Relaxed structures from a DFT study of SiH(NMe2)3 adsorbed on bare Si(100), with buckled dimers (p(2×2))

They can include metastable forms and reference structures, such as a clean host or a free molecule. Learned potentials proposed many of the starting structures, and made any amorphous part.

A slab (C6H35N3Si57), relaxed in r2SCAN+rVV10 with the first 32 atoms held:
101
Lattice="10.8715 0 0 0 10.8715 0 0 0 30" pbc="T T F"
H 0.814 0.797 5.007
H 6.227 0.815 5
H 1.92 1.904 5.007
H 7.338 1.927 5
H 3.515 3.532 5.007
H 8.969 3.509 5
H 4.622 4.638 5.007
H 10.08 4.62 5
H 6.25 6.233 5.007
H 0.791 6.251 5
H 7.356 7.339 5.007
H 1.903 7.362 5
H 3.533 8.945 5
H 8.951 8.968 5.007
H 4.644 10.056 5
H 10.057 10.074 5.007
Si 0 0 5.929
Si 5.436 0 5.929
Si 2.718 2.718 5.929
Si 8.154 2.718 5.929
Si 0 5.436 5.929
Si 5.436 5.436 5.929
Si 2.718 8.154 5.929
Si 8.154 8.154 5.929
Si 4.077 1.359 7.287
Si 9.513 1.359 7.287
Si 1.359 4.077 7.287
Si 6.795 4.077 7.287
Si 4.077 6.795 7.287
Si 9.513 6.795 7.287
Si 1.359 9.513 7.287
Si 6.795 9.513 7.287
Si 8.135 0.017 8.644
Si 5.482 2.677 8.637
Si 10.837 2.753 8.639
Si 8.156 5.431 8.647
Si 2.706 5.456 8.645
Si 0.036 8.128 8.647
Si 5.389 8.193 8.646
Si 2.739 10.839 8.642
Si 1.356 1.365 9.887
Si 4.105 4.064 9.892
Si 6.757 6.808 9.922
Si 9.528 9.518 9.919
Si 6.797 1.33 10.1
Si 9.492 4.091 10.08
Si 1.384 6.805 10.095
Si 4.056 9.508 10.117
Si 2.799 2.643 11.176
Si 8.144 8.164 11.224
Si 0.051 10.853 11.237
Si 5.418 5.432 11.257
Si 5.404 0.009 11.515
Si 8.139 2.731 11.484
Si 10.868 5.45 11.46
Si 2.705 8.151 11.56
Si 1.49 3.972 12.582
Si 9.623 1.333 12.722
Si 9.489 6.934 12.738
Si 3.981 1.424 12.784
Si 6.615 4.033 12.771
Si 4.19 6.719 12.803
Si 6.761 9.363 12.752
Si 1.291 9.633 12.799
Si 7.43 6.094 13.464
Si 8.825 10.146 13.468
Si 0.754 2.08 13.759
Si 3.354 4.715 13.796
Si 10.424 8.634 14.122
Si 2.36 0.373 14.189
Si 5.016 3.034 14.217
Si 5.886 7.682 14.185
H 10.244 4.598 14.564
H 0.865 6.068 14.652
H 9.137 3.287 14.974
H 2.207 7.126 15.087
C 10.001 3.857 15.323
C 1.613 6.271 15.414
N 0.272 2.916 15.515
N 2.516 5.093 15.573
H 9.88 1.274 15.913
H 4.191 6.296 16.044
H 2.795 2.543 16.235
Si 1.78 3.593 16.325
H 9.74 4.349 16.262
C 10.684 1.81 16.421
H 1.128 6.529 16.356
C 3.624 5.487 16.511
H 0.636 1.113 16.589
H 4.291 4.636 16.66
H 10.322 2.222 17.364
H 3.205 5.825 17.46
H 10.859 5.418 17.735
N 1.433 3.893 17.96
C 0.493 4.851 18.514
H 2.817 2.423 18.555
C 2.117 3.132 18.996
H 10.596 4.345 19.112
H 1.004 5.567 19.17
H 1.398 2.571 19.606
H 2.678 3.8 19.662

A slab (C6H35N3Si57), relaxed in r2SCAN+rVV10 with the first 32 atoms held:
101
Lattice="10.8715 0 0 0 10.8715 0 0 0 30" pbc="T T F"
H 0.814 0.797 5.007
H 6.227 0.815 5
H 1.92 1.904 5.007
H 7.338 1.927 5
H 3.515 3.532 5.007
H 8.969 3.509 5
H 4.622 4.638 5.007
H 10.08 4.62 5
H 6.25 6.233 5.007
H 0.791 6.251 5
H 7.356 7.339 5.007
H 1.903 7.362 5
H 3.533 8.945 5
H 8.951 8.968 5.007
H 4.644 10.056 5
H 10.057 10.074 5.007
Si 0 0 5.929
Si 5.436 0 5.929
Si 2.718 2.718 5.929
Si 8.154 2.718 5.929
Si 0 5.436 5.929
Si 5.436 5.436 5.929
Si 2.718 8.154 5.929
Si 8.154 8.154 5.929
Si 4.077 1.359 7.287
Si 9.513 1.359 7.287
Si 1.359 4.077 7.287
Si 6.795 4.077 7.287
Si 4.077 6.795 7.287
Si 9.513 6.795 7.287
Si 1.359 9.513 7.287
Si 6.795 9.513 7.287
Si 8.14 0.022 8.646
Si 5.472 2.691 8.648
Si 10.825 2.757 8.644
Si 8.177 5.401 8.643
Si 2.702 5.451 8.644
Si 0.046 8.113 8.637
Si 5.403 8.188 8.637
Si 2.72 10.867 8.649
Si 1.321 1.376 9.922
Si 4.095 4.08 9.921
Si 6.792 6.799 9.884
Si 9.54 9.501 9.89
Si 6.823 1.374 10.101
Si 9.493 4.065 10.119
Si 1.363 6.765 10.097
Si 4.064 9.529 10.078
Si 2.709 2.73 11.227
Si 5.493 5.415 11.236
Si 8.231 8.082 11.171
Si 10.849 0.001 11.252
Si 5.437 0.016 11.463
Si 10.844 5.437 11.51
Si 2.715 8.161 11.473
Si 8.146 2.713 11.576
Si 6.929 9.406 12.587
Si 4.063 1.506 12.741
Si 4.194 6.76 12.714
Si 1.204 9.488 12.742
Si 9.623 1.265 12.822
Si 1.324 3.924 12.76
Si 6.73 4.205 12.81
Si 9.418 6.857 12.764
Si 2.004 0.673 13.468
Si 3.391 4.706 13.47
Si 6.184 7.529 13.772
Si 8.792 10.117 13.821
Si 4.997 3.201 14.132
Si 0.446 2.244 14.197
Si 7.794 5.837 14.19
Si 10.484 8.467 14.157
H 4.822 10.062 14.474
H 6.354 0.644 14.702
H 3.67 8.767 14.801
H 7.76 1.636 15.096
C 4.513 9.324 15.213
C 7.122 0.826 15.452
N 5.633 8.367 15.487
N 7.971 10.467 15.631
H 4.238 6.835 15.872
H 4.201 9.825 16.132
H 9.61 0.82 16.154
H 6.657 1.123 16.393
C 5.093 7.288 16.378
H 9.465 7.663 16.366
H 5.859 6.53 16.534
Si 6.938 9.214 16.502
C 9.083 10.832 16.575
H 9.775 9.997 16.661
H 8.739 6.341 17.276
C 8.987 7.406 17.313
H 4.76 7.712 17.33
H 6.075 10.04 17.371
N 7.799 8.214 17.548
H 8.674 0.226 17.554
H 9.706 7.582 18.122
H 6.868 6.883 18.908
C 7.213 7.923 18.853
H 6.369 8.578 19.069
H 7.967 8.071 19.633

A slab (C6H35N3Si57), relaxed in r2SCAN+rVV10 with the first 32 atoms held:
101
Lattice="10.8715 0 0 0 10.8715 0 0 0 30" pbc="T T F"
H 0.814 0.797 5.007
H 6.227 0.815 5
H 1.92 1.904 5.007
H 7.338 1.927 5
H 3.515 3.532 5.007
H 8.969 3.509 5
H 4.622 4.638 5.007
H 10.08 4.62 5
H 6.25 6.233 5.007
H 0.791 6.251 5
H 7.356 7.339 5.007
H 1.903 7.362 5
H 3.533 8.945 5
H 8.951 8.968 5.007
H 4.644 10.056 5
H 10.057 10.074 5.007
Si 0 0 5.929
Si 5.436 0 5.929
Si 2.718 2.718 5.929
Si 8.154 2.718 5.929
Si 0 5.436 5.929
Si 5.436 5.436 5.929
Si 2.718 8.154 5.929
Si 8.154 8.154 5.929
Si 4.077 1.359 7.287
Si 9.513 1.359 7.287
Si 1.359 4.077 7.287
Si 6.795 4.077 7.287
Si 4.077 6.795 7.287
Si 9.513 6.795 7.287
Si 1.359 9.513 7.287
Si 6.795 9.513 7.287
Si 8.141 0.012 8.638
Si 5.479 2.673 8.639
Si 10.828 2.763 8.647
Si 2.713 5.442 8.645
Si 8.168 5.426 8.645
Si 0.05 8.103 8.638
Si 5.39 8.198 8.645
Si 2.724 10.868 8.649
Si 1.348 1.399 9.92
Si 4.104 4.053 9.907
Si 6.774 6.811 9.903
Si 9.537 9.492 9.882
Si 6.812 1.338 10.091
Si 9.495 4.098 10.104
Si 1.382 6.768 10.097
Si 4.05 9.535 10.098
Si 5.442 5.436 11.229
Si 8.159 8.162 11.209
Si 10.867 10.869 11.21
Si 2.716 2.745 11.258
Si 5.422 0.014 11.498
Si 8.137 2.724 11.499
Si 0.014 5.429 11.514
Si 2.717 8.147 11.503
Si 9.644 1.355 12.732
Si 4.22 6.758 12.726
Si 9.508 6.938 12.732
Si 6.785 9.371 12.734
Si 1.193 9.503 12.738
Si 4.081 1.524 12.772
Si 1.395 3.957 12.793
Si 6.615 4.045 12.777
Si 7.458 6.098 13.446
Si 2.026 0.685 13.456
Si 8.83 10.18 13.474
Si 3.335 4.867 13.811
Si 0.451 2.239 14.149
Si 5.901 7.676 14.136
Si 10.395 8.601 14.185
Si 4.986 3.143 14.28
H 2.992 5.555 15.294
H 3.662 9.099 15.336
H 2.131 8.203 15.402
H 10.785 5.058 15.951
C 2.909 8.67 16.009
H 1.287 4.005 16.302
H 2.442 9.488 16.573
C 0.625 4.758 16.732
H 5.769 5.905 16.727
H 5.829 4.147 16.909
Si 3.016 6.095 16.893
N 3.513 7.7 16.906
H 10.704 7.329 17.063
H 5.438 8.546 17.069
N 1.377 5.896 17.227
C 5.517 5.078 17.395
H 0.061 4.28 17.541
N 4.088 5.058 17.677
C 4.595 8.248 17.704
H 3.864 2.964 17.838
C 0.544 6.94 17.802
H 1.161 7.767 18.152
H 4.239 9.132 18.243
H 6.085 5.2 18.326
C 3.661 3.878 18.409
H 4.941 7.517 18.433
H 2.594 3.931 18.624
H 10.853 6.542 18.653
H 4.2 3.813 19.361

A slab (C6H35N3Si57), relaxed in r2SCAN+rVV10 with the first 32 atoms held:
101
Lattice="10.8715 0 0 0 10.8715 0 0 0 30" pbc="T T F"
H 0.814 0.797 5.007
H 6.227 0.815 5
H 1.92 1.904 5.007
H 7.338 1.927 5
H 3.515 3.532 5.007
H 8.969 3.509 5
H 4.622 4.638 5.007
H 10.08 4.62 5
H 6.25 6.233 5.007
H 0.791 6.251 5
H 7.356 7.339 5.007
H 1.903 7.362 5
H 3.533 8.945 5
H 8.951 8.968 5.007
H 4.644 10.056 5
H 10.057 10.074 5.007
Si 0 0 5.929
Si 5.436 0 5.929
Si 2.718 2.718 5.929
Si 8.154 2.718 5.929
Si 0 5.436 5.929
Si 5.436 5.436 5.929
Si 2.718 8.154 5.929
Si 8.154 8.154 5.929
Si 4.077 1.359 7.287
Si 9.513 1.359 7.287
Si 1.359 4.077 7.287
Si 6.795 4.077 7.287
Si 4.077 6.795 7.287
Si 9.513 6.795 7.287
Si 1.359 9.513 7.287
Si 6.795 9.513 7.287
Si 5.469 2.69 8.631
Si 8.184 5.414 8.643
Si 2.675 5.46 8.639
Si 0.032 8.112 8.643
Si 5.397 8.206 8.636
Si 10.858 2.748 8.655
Si 2.729 10.86 8.652
Si 8.147 10.866 8.651
Si 4.064 4.065 9.874
Si 6.79 6.821 9.873
Si 9.52 9.464 9.937
Si 1.369 1.376 9.952
Si 6.809 1.35 10.063
Si 9.541 4.1 10.101
Si 1.339 6.78 10.111
Si 4.051 9.525 10.102
Si 5.362 5.509 11.124
Si 0.002 10.853 11.245
Si 2.731 2.758 11.277
Si 8.176 8.076 11.266
Si 8.172 2.711 11.445
Si 5.438 0.025 11.475
Si 2.698 8.145 11.5
Si 0.019 5.417 11.58
Si 6.681 4.212 12.506
Si 4.061 6.641 12.716
Si 6.83 9.409 12.688
Si 9.653 1.357 12.758
Si 4.086 1.49 12.797
Si 1.526 4.028 12.822
Si 1.2 9.49 12.778
Si 9.464 6.876 12.859
Si 2.012 0.68 13.506
Si 8.877 10.155 13.489
Si 4.893 3.488 13.833
Si 7.537 5.883 13.909
Si 5.853 7.608 13.886
Si 0.497 2.29 14.096
Si 3.134 5.072 14.248
Si 10.42 8.578 14.239
H 7.615 2.408 14.546
H 6.377 1.216 14.981
H 3.386 8.323 15.132
C 6.881 2.131 15.304
N 5.884 3.224 15.47
N 5.438 8.092 15.507
H 4.229 9.851 15.476
H 9.633 4.452 15.645
C 4.179 8.776 15.731
Si 6.867 4.845 15.925
H 7.398 1.954 16.249
H 7.405 7.973 16.235
H 6.765 9.62 16.178
H 4.47 1.915 16.343
C 6.495 8.565 16.373
C 4.966 2.859 16.585
H 4.214 3.638 16.703
C 9.457 4.193 16.691
H 5.774 5.528 16.652
H 9.718 3.135 16.819
H 3.89 8.695 16.785
N 8.077 4.465 17.059
H 10.141 4.79 17.304
H 6.19 8.486 17.423
H 5.534 2.735 17.51
C 7.803 4.229 18.465
H 7.92 3.17 18.734
H 6.788 4.54 18.715
H 8.499 4.804 19.086

A slab (H16Si56), relaxed in r2SCAN+rVV10 with the first 32 atoms held:
72
Lattice="10.8715 0 0 0 10.8715 0 0 0 26" pbc="T T F"
H 0.814 0.797 5.007
H 6.227 0.815 5
H 1.92 1.904 5.007
H 7.338 1.927 5
H 3.515 3.532 5.007
H 8.969 3.509 5
H 4.622 4.638 5.007
H 10.08 4.62 5
H 6.25 6.233 5.007
H 0.791 6.251 5
H 7.356 7.339 5.007
H 1.903 7.362 5
H 3.533 8.945 5
H 8.951 8.968 5.007
H 4.644 10.056 5
H 10.057 10.074 5.007
Si 0 0 5.929
Si 5.436 0 5.929
Si 2.718 2.718 5.929
Si 8.154 2.718 5.929
Si 0 5.436 5.929
Si 5.436 5.436 5.929
Si 2.718 8.154 5.929
Si 8.154 8.154 5.929
Si 4.077 1.359 7.287
Si 9.513 1.359 7.287
Si 1.359 4.077 7.287
Si 6.795 4.077 7.287
Si 4.077 6.795 7.287
Si 9.513 6.795 7.287
Si 1.359 9.513 7.287
Si 6.795 9.513 7.287
Si 8.133 0.015 8.641
Si 5.471 2.68 8.642
Si 10.839 2.751 8.643
Si 8.162 5.428 8.649
Si 2.703 5.457 8.642
Si 0.038 8.119 8.643
Si 5.391 8.198 8.643
Si 2.739 10.851 8.645
Si 1.353 1.367 9.906
Si 4.094 4.073 9.901
Si 6.771 6.82 9.91
Si 9.518 9.499 9.901
Si 6.796 1.334 10.097
Si 9.502 4.088 10.088
Si 1.385 6.795 10.097
Si 4.066 9.524 10.111
Si 2.769 2.677 11.22
Si 5.441 5.434 11.239
Si 8.156 8.152 11.236
Si 0.041 10.823 11.222
Si 5.429 0.004 11.53
Si 8.141 2.724 11.48
Si 10.867 5.449 11.48
Si 2.714 8.161 11.53
Si 9.572 1.279 12.719
Si 1.443 4.019 12.717
Si 4.006 1.45 12.787
Si 6.652 4.066 12.764
Si 4.237 6.803 12.778
Si 9.52 6.938 12.76
Si 6.788 9.353 12.777
Si 1.268 9.584 12.787
Si 0.816 1.905 13.47
Si 3.526 4.71 13.492
Si 7.467 6.12 13.491
Si 8.88 10.067 13.492
Si 2.36 0.359 14.126
Si 5.025 3.093 14.197
Si 5.899 7.691 14.224
Si 10.495 8.565 14.193

The free adsorbate (C6H19N3Si), relaxed in r2SCAN+rVV10:
29
C6H19N3Si
Si 0.466 -0.484 -0.159
H 1.586 -1.432 -0.411
C -0.887 0.106 2.192
N 0.2 -0.59 1.536
C 1.248 -0.982 2.453
H -1.362 -0.532 2.949
H -1.65 0.389 1.466
H -0.544 1.019 2.702
H 2.044 -1.503 1.92
H 0.858 -1.66 3.223
H 1.692 -0.119 2.971
C 0.189 2.183 -0.854
N 1.013 0.993 -0.847
C 2.41 1.272 -1.095
H -0.854 1.924 -0.663
H 0.237 2.69 -1.827
H 0.506 2.908 -0.09
H 2.547 1.736 -2.08
H 2.991 0.35 -1.074
H 2.834 1.959 -0.348
C -1.369 -0.452 -2.253
N -1.054 -0.811 -0.885
C -1.989 -1.778 -0.347
H -0.626 0.24 -2.646
H -2.355 0.028 -2.314
H -1.395 -1.336 -2.906
H -2.025 -2.688 -0.962
H -1.704 -2.062 0.665
H -3.006 -1.365 -0.317
